Relaxed structures: amorphous Ge14As7S56Te23

A learned potential made each cell by melting and quenching, and DFT then relaxed it at 0 K.

A cell of the glass, with its volume free (As6Ge14S55Te23), relaxed in r2SCAN+rVV10:
98
Lattice="14.2956 0 0 0 14.2956 0 0 0 14.2956" pbc="T T T"
S 8.14 5.628 0.105
S 3.442 3.986 0.278
S 9.896 2.629 0.591
S 5.183 7.411 0.912
As 9.987 4.803 1.207
S 14.152 12.333 1.205
S 13.924 3.18 1.345
Ge 3.769 9.094 1.386
As 5.051 3.642 1.841
S 11.772 9.586 1.794
S 4.977 10.952 1.774
S 10.587 13.101 2.105
S 3.807 1.76 2.326
Ge 12.328 11.707 2.334
S 0.33 14.027 2.315
Te 0.791 4.895 2.653
As 8.997 11.623 2.678
Ge 4.676 6.992 3.04
S 8.022 0.746 3.084
S 8.925 4.261 3.161
Te 8.185 8.091 3.2
S 2.837 8.288 3.243
S 7.355 13.154 3.16
S 4.096 4.898 3.503
S 4.648 0.692 3.829
Te 12.809 5.852 4.001
Te 12.281 2.566 4.184
S 13.443 8.262 4.332
Ge 0.56 13.037 4.34
S 6.124 8.022 4.422
S 13.023 11.669 4.469
Te 0.718 2.277 4.607
S 2.367 11.714 4.56
Te 9.366 6.105 4.689
Te 9.885 10.739 5.13
S 6.574 3.386 5.223
Te 8.578 1.931 5.447
S 3.657 1.136 5.573
S 0.344 0.208 5.982
Te 10.691 13.289 5.974
Ge 13.699 8.196 6.53
Ge 4.909 2.768 6.555
S 3.467 4.491 6.68
S 1.196 6.885 6.918
Te 7.427 10.913 6.885
Te 11.832 2.26 6.953
Te 2.439 11.593 6.978
Te 8.23 13.9 7.156
S 11.827 7.241 7.303
S 8.203 8.6 7.408
S 13.907 10.273 7.39
Te 9.714 3.869 7.482
S 4.448 8.038 7.548
S 4.599 12.724 7.512
Ge 4.351 5.885 8.161
Ge 6.452 7.847 8.535
S 5.382 2.082 8.636
S 6.507 5.607 8.692
S 5.617 11.432 8.728
Te 3.211 0.989 8.954
Ge 1.184 6.788 9.149
Te 13.843 0.971 9.484
As 12.213 7.458 9.514
As 14.064 10.113 9.728
S 10.928 12.867 9.724
Te 1.39 2.964 9.793
S 13.673 5.718 9.909
Te 9.683 0.593 10.027
S 3.017 5.779 9.986
S 10.279 6.447 10.062
S 1.527 8.753 10.13
S 9.767 9.889 10.221
Te 1.62 11.883 10.487
S 6.377 8.81 10.601
Te 4.919 13.757 11.258
S 8.89 3.586 11.401
Ge 9.586 8.04 11.491
Te 9.783 11.781 11.729
Te 0.021 13.715 11.675
S 7.399 7.564 11.845
S 5.618 4.956 12.002
S 11.026 0.799 12.168
S 12.105 4.424 12.541
Ge 10.531 2.854 12.749
As 4.508 3.102 12.747
S 4.035 9.942 12.762
S 11.885 11.379 12.854
S 3.518 0.411 12.992
Ge 7.393 4.082 12.978
S 6.369 12.78 13.061
S 11.062 7.831 13.16
Te 14.123 3.327 13.265
S 6.377 2.225 13.711
S 8.726 10.483 13.874
S 2.413 9.5 13.958
Ge 4.682 11.726 13.996
S 2.849 13.071 14.037
Ge 10.791 9.843 14.099

A cell of the glass, with its volume free (As8Ge14S57Te23), relaxed in r2SCAN+rVV10:
102
Lattice="14.5072 0 0 0 14.5072 0 0 0 14.5072" pbc="T T T"
Te 5.724 7.12 0.093
S 13.328 11.573 0.11
S 3.057 3.141 0.537
Ge 9.499 11.124 0.55
Te 13.969 1.838 0.913
S 7.353 10.536 0.892
S 10.526 9.185 1.034
S 13.706 8.051 1.062
S 11.691 2.66 1.202
Te 6.162 12.593 1.343
Te 1.343 13.368 1.282
S 2.359 6.853 1.547
Ge 12.593 9.909 1.489
Te 6.876 5.12 1.642
S 10.323 12.726 1.868
Te 6.86 1.956 2.04
Te 4.324 8.232 2.127
S 3.218 0.264 2.334
Te 1.697 3.586 2.473
Ge 0.783 7.989 2.64
Te 13.872 14.264 2.863
As 12.161 3.905 2.997
S 10.098 4.83 3.035
S 1.584 9.964 3.283
S 12.766 10.731 3.549
S 8.53 0.67 3.556
S 2.325 1.417 3.648
Te 4.352 4.918 3.562
S 8.616 8.126 3.628
Te 4.84 11.764 3.648
As 10.578 11.409 3.745
S 14.291 6.891 4.298
Te 5.644 2.721 4.418
S 11.78 2.209 4.468
S 10.323 7.949 4.743
S 11.034 13.273 4.992
Ge 10.236 5.735 5.067
Te 6.823 8.496 5.203
Te 6.922 11.221 5.314
S 8.579 1.543 5.369
S 0.465 3.35 5.534
As 1.478 9.552 5.596
Te 1.494 5.852 5.707
S 3.038 7.98 5.786
S 8.264 5.035 5.876
Ge 12.843 3.349 6.044
S 2.86 11.279 6.174
S 12.039 5.434 6.313
S 5.544 0.059 6.759
As 7.823 14.375 6.791
Ge 11.505 12.387 6.982
S 13.549 11.485 7.316
S 10.324 10.556 7.395
S 5.638 3.479 7.531
As 13.117 0.556 7.773
Ge 8.002 5.996 7.854
S 12.165 2.565 8.018
S 5.875 6.696 8.011
S 9.438 7.666 8.212
S 13.209 7.897 8.175
S 2.987 5.053 8.284
Ge 12.3 9.924 8.318
Te 3.58 10.131 8.264
Ge 5.857 1.456 8.5
S 11.243 13.954 8.533
S 8.057 1.047 8.71
S 6.373 12.167 8.994
S 2.257 6.762 9.139
As 5.079 4.898 9.188
S 0.139 0.544 9.417
S 4.347 12.15 9.356
S 8.447 4.839 9.729
S 14.35 4.292 9.774
As 6.926 9.177 10.041
S 4.54 1.309 10.225
Ge 9.41 6.815 10.281
Ge 12.789 7.832 10.393
S 11.994 9.918 10.531
S 7.389 11.346 10.577
Ge 14.223 2.264 10.808
Ge 1.132 5.782 10.812
S 4.915 8.898 11.132
S 11.366 6.3 11.196
S 8.263 8.181 11.621
Te 11.782 2.266 11.711
S 0.033 7.511 11.724
Te 6.169 0.063 11.883
As 9.697 13.383 12.118
S 1.393 1.8 12.209
S 2.74 5.202 12.227
Te 6.601 2.707 12.553
S 2.759 11.512 12.712
S 10.031 11.289 12.898
Te 4.871 10.512 12.996
S 14.213 10.497 13.102
Te 11.934 14.432 13.134
Ge 1.576 3.702 13.405
S 1.579 10.036 13.7
S 8.156 13.991 13.651
Te 8.885 2.303 13.985
Te 8.782 5.11 14.017
S 14.209 4.401 14.167

A cell of the glass, with its volume free (As6Ge14S55Te23), relaxed in r2SCAN+rVV10:
98
Lattice="14.1795 0 0 0 14.1795 0 0 0 14.1795" pbc="T T T"
Te 12.262 6.959 0.038
S 12.479 4.316 0.235
S 4.686 2.951 0.42
S 12.377 9.555 0.425
Ge 1.809 12.572 0.711
Ge 4.266 0.818 0.773
S 1.7 8.691 0.796
Ge 10.304 13.642 0.757
Te 8.985 4.369 1.048
S 3.627 11.364 1.114
S 2.142 0.491 1.431
Te 6.557 9.655 1.419
S 6.806 5.083 1.75
S 11.641 0.911 1.812
Ge 14.112 9.705 1.755
Te 9.427 8.269 2.032
S 5.917 14.096 2.001
S 0.386 11.856 2.26
S 9.48 12.247 2.323
S 2.265 3.762 2.63
Te 11.576 6.766 3.016
S 9.849 3.815 3.212
As 8.856 1.812 3.327
Te 7.345 6.885 3.289
S 11.135 12.013 3.526
Ge 11.597 0.015 3.874
S 3.78 4.488 3.851
S 13.88 8.921 3.872
S 0.759 3.567 3.981
Ge 5.747 0.686 4.089
S 3.205 8.059 4.181
S 6.958 2.536 4.426
S 0.401 5.567 4.394
S 3.097 13.261 4.538
S 13.647 0.184 4.699
S 3.647 1.06 4.77
Ge 2.557 6.067 4.927
As 1.629 9.535 4.935
S 10.103 1.091 5.139
Te 8.905 9.286 5.134
S 6.67 13.139 5.202
Te 10.915 7.413 5.847
S 3.234 12.413 6.415
Te 13.215 1.637 6.642
Te 6.675 6.1 6.658
S 0.757 8.405 6.724
Te 9.324 5.299 6.87
Ge 5.332 13.038 6.962
S 3.068 5.644 7.05
S 9.982 12.666 7.267
S 1.224 1.309 7.545
Te 6.515 3.525 7.531
S 8.389 9.372 7.552
Te 4.236 9.234 7.796
S 14.082 12.329 7.777
S 5.04 0.752 8.142
As 2.293 7.531 8.139
Te 12.997 5.684 8.237
S 12.048 9.772 8.252
Ge 10 10.69 8.329
S 6.369 11.938 8.582
S 12.097 3.401 9.158
As 0.603 13.98 9.156
Ge 9.659 13.412 9.346
As 13.127 11.321 9.544
S 8.12 0.764 9.688
S 2.638 13.144 9.761
As 6.106 13.848 9.847
S 11.572 0.222 9.885
S 6.401 4.192 9.962
Te 9.71 7.261 10.029
Te 5.592 8.143 10
S 0.695 9.995 10.306
S 9.432 11.43 10.377
Te 12.461 6.934 10.558
Te 3.218 2.613 10.825
Te 3.966 6.136 10.806
S 11.287 3.803 10.934
S 5.632 2.596 10.976
Ge 2.003 11.598 11.243
S 0.599 4.688 11.647
S 4.013 10.73 11.703
Ge 11.523 0.485 12.103
S 2.41 7.691 12.053
Te 8.733 8.695 12.094
Ge 13.024 3.58 12.426
S 13.525 1.393 12.534
S 9.827 1.803 12.837
S 0.731 12.309 12.947
S 4.515 14.054 12.935
S 7.6 6.791 13.17
S 11.414 12.73 13.215
Te 2.623 3.635 13.361
Ge 4.753 11.91 13.46
Te 1.048 6.633 13.76
Te 5.536 7.8 13.821
S 6.881 11.403 13.839
S 8.617 0.507 13.89

A cell of the glass, with its volume free (As8Ge14S57Te23), relaxed in r2SCAN+rVV10:
102
Lattice="14.313 0 0 0 14.313 0 0 0 14.313" pbc="T T T"
Te 13.881 10.484 0.074
S 5.953 13.053 0.059
S 4.146 7.38 0.506
As 11.873 13.982 0.52
Te 8.521 12.872 0.734
S 9.19 8.744 0.921
Te 9.969 6.486 1.057
S 2.78 0.02 1.427
S 11.012 12.185 1.446
S 6.294 1.925 1.477
Ge 5.068 0.029 1.571
S 3.167 3.998 1.614
Te 14.127 1.98 1.78
S 13.777 13.894 1.781
S 11.785 2.555 2.103
Te 13.516 5.409 2.2
S 3.025 10.67 2.21
S 6.446 5.377 2.364
Ge 5.15 3.516 2.524
Te 13.516 9.665 2.665
Te 7.574 11.18 2.77
As 9.696 9.626 2.992
Ge 3.02 12.776 3.011
Te 0.786 7.499 3.051
S 5.082 13.415 3.643
Te 10.842 6.579 3.817
S 5.705 8.65 4.086
Ge 5.652 6.428 4.165
S 8.829 7.892 4.182
Ge 11.579 2.501 4.333
S 5.005 2.526 4.543
S 9.34 2.545 4.468
S 3.551 5.806 4.642
S 1.49 12.863 4.666
S 1.728 2.413 4.88
S 12.626 0.781 5.312
S 12.714 4.117 5.421
S 2.173 9.174 5.438
Ge 4.7 4.309 5.843
Ge 4.362 9.153 5.83
Ge 14.061 2.389 5.92
S 6.684 5.355 5.878
As 7.559 13.901 5.935
Ge 2.347 11.33 6.027
S 12.583 9.908 6.249
Te 10.257 10.833 6.274
S 4.581 11.35 6.271
S 8.924 2.64 6.469
S 7.772 11.967 6.929
Ge 2.518 2.14 6.968
S 10.747 7.111 7.033
S 9.107 0.735 7.22
S 3.581 0.189 7.251
S 14.21 7.217 7.502
As 7.049 7.786 7.539
S 4.746 7.871 7.574
Te 5.882 0.778 7.715
S 3.782 3.818 7.785
S 0.533 2.252 8.01
As 12.344 8.466 7.954
S 1.294 11.632 7.952
Te 10.259 12.131 8.746
As 13.329 13.71 8.71
Te 10.354 5.626 8.909
S 12.507 4.483 8.982
S 7.531 9.435 9.06
S 6.976 6.191 9.155
As 0.87 6.762 9.451
Te 2.784 10.409 9.495
S 12.487 11.693 9.525
S 11.903 0.816 9.683
Te 6.462 13.042 9.863
S 0.77 13.815 10.237
S 9.327 3.044 10.35
S 7.285 2.889 10.467
S 13.656 5.24 10.456
Ge 6.967 7.941 10.584
Te 4.065 13.684 10.89
S 4.021 1.817 11.24
Te 14.057 8.331 11.23
S 1.163 10.406 11.218
S 0.582 1.214 11.339
S 4.918 8.294 11.448
Te 10.354 8.767 11.485
S 7.175 11.162 11.744
Ge 12.752 0.803 11.766
Te 9.458 11.49 12.037
S 8.413 7.631 12.269
Ge 9.795 2.15 12.399
S 8.946 0.17 12.546
S 11.945 2.583 12.826
As 6.7 2.763 12.751
S 1.994 5.183 12.765
S 12.551 13.142 12.777
S 5.687 4.811 13.084
S 3.395 1.952 13.22
S 8.625 3.551 13.672
Ge 3.674 4.123 13.719
Te 1.996 7.567 13.66
Te 5.41 9.098 13.675
Te 12.476 6.346 14.142
Te 2.4 10.733 14.201

A cell of the glass, with its volume free (As6Ge14S55Te23), relaxed in r2SCAN+rVV10:
98
Lattice="14.2437 0 0 0 14.2437 0 0 0 14.2437" pbc="T T T"
Te 9.753 3.598 0.205
Te 7.973 11.899 0.247
As 7.333 8.664 0.358
S 2.262 9.407 0.404
Te 1.781 1.354 0.546
Te 5.529 0.413 0.559
S 1.442 6.146 0.634
S 9.215 9.87 0.734
S 8.037 6.718 1.314
S 0.069 2.742 1.532
Te 3.76 3.985 1.674
S 13.107 8.181 1.725
Ge 1.11 8.046 1.799
S 12.558 12.849 1.877
S 1.707 13.805 2.094
S 4.296 6.304 2.174
S 4.915 12.681 2.235
S 9.972 0.155 2.392
S 6.676 1.454 2.44
Te 9.483 2.36 2.825
Ge 6.416 6.537 2.855
Te 14.112 11.343 2.87
Ge 1.382 3.669 3.073
As 3.682 14.191 3.232
S 12.744 9.406 3.339
Ge 5.496 3.058 3.503
S 0.18 5.463 3.594
S 2.071 8.478 3.781
S 6.995 4.665 3.947
S 6.002 8.424 3.886
Te 11.88 3.264 3.972
Te 8.278 12.885 4.061
Te 10.843 5.76 4.299
Te 8.197 9.598 4.459
S 1.468 2.312 4.853
Ge 1.5 6.641 4.95
S 3.426 5.513 5.341
S 3.162 13.164 5.251
S 8.16 0.787 5.363
Te 4.401 11.161 5.391
Te 10.825 11.139 5.473
S 4.974 2.354 5.583
Ge 3.039 3.413 6.016
As 9.404 4.739 6.239
S 9.961 0.659 6.293
S 8.171 6.63 6.46
Te 7.028 11.774 6.499
S 0.322 7.06 6.74
S 6.424 5.763 7.091
Te 11.937 9.625 7.551
Te 0.095 10.931 7.559
Te 9.99 12.83 7.565
Te 1.824 8.721 7.748
S 12.283 1.791 7.944
S 1.085 0.142 7.985
S 10.84 4.967 7.971
S 6.212 13.73 8.059
S 2.72 3.579 8.213
S 4.074 10.649 8.813
S 8.436 2.539 8.854
Ge 10.639 2.968 8.965
Ge 2.197 1.623 9.229
Ge 6.264 6.499 9.19
S 7.624 8.304 9.219
Ge 13.601 0.698 9.358
S 14 5.28 9.531
Te 7.829 0.279 9.624
S 4.13 7.089 9.555
S 4.148 1.123 10.191
S 12.52 13.232 10.235
S 11.008 7.079 10.53
S 6.306 4.849 10.735
S 0.615 1.869 10.809
S 13.476 10.009 10.864
Ge 12.249 5.265 10.96
Te 4.445 10.021 10.982
As 0.123 12.107 11.003
S 11.202 3.287 11.095
As 7.288 9.486 11.078
Ge 4.352 5.742 11.332
Ge 0.864 5.587 11.418
S 1.582 7.691 11.496
S 2.686 4.271 11.727
Te 3.454 13.788 11.908
S 5.211 12.2 12.011
S 8.955 12.612 12.401
S 7.694 7.779 12.49
Te 10.786 8.47 12.503
S 13.065 9.315 12.747
S 13.419 5.291 12.866
Te 9.459 0.715 13.02
S 6.571 2.302 13.063
S 4.661 6.933 13.192
S 0.125 12.504 13.231
S 11.885 0.544 13.527
Ge 2.539 7.531 13.494
As 12.183 12.557 13.856
S 7.356 3.885 14.024

A cell of the glass, with its volume free (As8Ge14S57Te23), relaxed in r2SCAN+rVV10:
102
Lattice="14.484 0 0 0 14.484 0 0 0 14.484" pbc="T T T"
S 12.145 8.513 0.04
S 13.599 13.861 0.093
As 4.15 9.232 0.246
Ge 11.479 4.144 0.307
S 10.08 14.29 0.395
Ge 5.361 6.137 0.545
Ge 10.354 7.34 0.663
Ge 9.172 10.481 0.927
Te 2.504 12.941 0.943
As 4.539 1.829 1.032
S 7.24 5.181 1.262
S 12.525 2.48 1.355
S 14.288 10.985 1.428
S 7.31 11.569 1.469
S 10.902 5.573 1.901
S 8.968 8.479 1.945
Ge 12.42 9.811 1.864
S 10.924 11.446 1.919
Te 8.936 0.912 2.206
S 4.289 6.806 2.408
S 5.466 0.435 2.595
Te 1.779 0.607 2.576
S 4.42 3.444 2.646
S 1.533 8.57 2.679
S 0.969 10.514 3.033
S 14.365 5.507 3.395
As 7.514 10.919 3.681
S 12.379 8.665 3.765
Ge 14.383 7.632 3.94
Te 14.05 0.118 4.039
Te 5.945 7.601 3.97
S 5.484 9.961 4.128
As 4.636 1.817 4.2
Te 10.484 0.765 4.423
S 6.99 12.858 4.698
S 10.523 12.912 5.026
S 6.481 2.566 5.341
Te 9.072 5.15 5.466
Te 13.692 4.443 5.578
Te 2.799 7.297 5.845
S 3.894 13.906 5.835
S 0.535 8.272 5.985
S 0.305 13.664 6.172
S 1.953 2.603 6.325
As 8.649 12.901 6.282
Te 11.624 5.99 6.396
S 3.605 12.01 6.6
Ge 2.068 0.46 6.732
S 8.756 10.687 6.699
Te 8.235 7.083 7.194
As 5.553 2.208 7.395
Te 11.443 9.619 7.409
S 11.063 2.025 7.64
S 6.575 0.294 8.109
Te 13.598 2.668 8.408
Te 3.034 6.51 8.424
Te 12.089 12.013 8.449
S 7.021 3.52 8.602
S 4.595 8.729 8.555
Te 13.294 7.843 8.678
Ge 2.982 12.464 8.702
Te 1.961 3.668 8.811
S 2.524 0.132 8.918
S 1.19 11.171 9.062
Te 8.1 10.578 9.203
S 10.16 1.39 9.336
Ge 7.897 1.614 9.328
Te 9.256 6.156 9.599
Te 9.773 12.594 10.008
S 12.816 4.177 10.099
S 4.585 12.139 10.284
S 5.537 8.53 10.36
Te 11.324 7.725 10.562
S 14.126 13.605 11.025
S 1.812 4.999 11.182
Te 3.827 10.042 11.213
As 0.945 11.793 11.254
S 7.648 1.028 11.478
S 4.262 2.593 11.497
As 3.932 4.864 11.818
S 0.103 8.565 11.817
S 13.719 10.425 11.849
S 7.031 4.677 12.034
Ge 13.233 3.19 12.061
Te 7.791 11.504 12.103
S 11.796 1.493 12.248
Ge 6.294 2.564 12.363
S 0.755 2.328 12.528
Ge 0.378 0.157 12.898
S 9.334 6.883 13.216
S 9.61 10.35 13.214
S 12.898 5.025 13.325
S 2.524 14.119 13.331
S 2.857 7.893 13.363
S 4.415 11.037 13.364
S 0.844 8.087 13.682
S 9.684 3.277 13.785
Ge 8.32 4.996 13.812
S 5.885 8.018 13.888
S 3.839 4.715 14.184
Ge 11.971 0.868 14.4
S 6.561 1.855 14.459
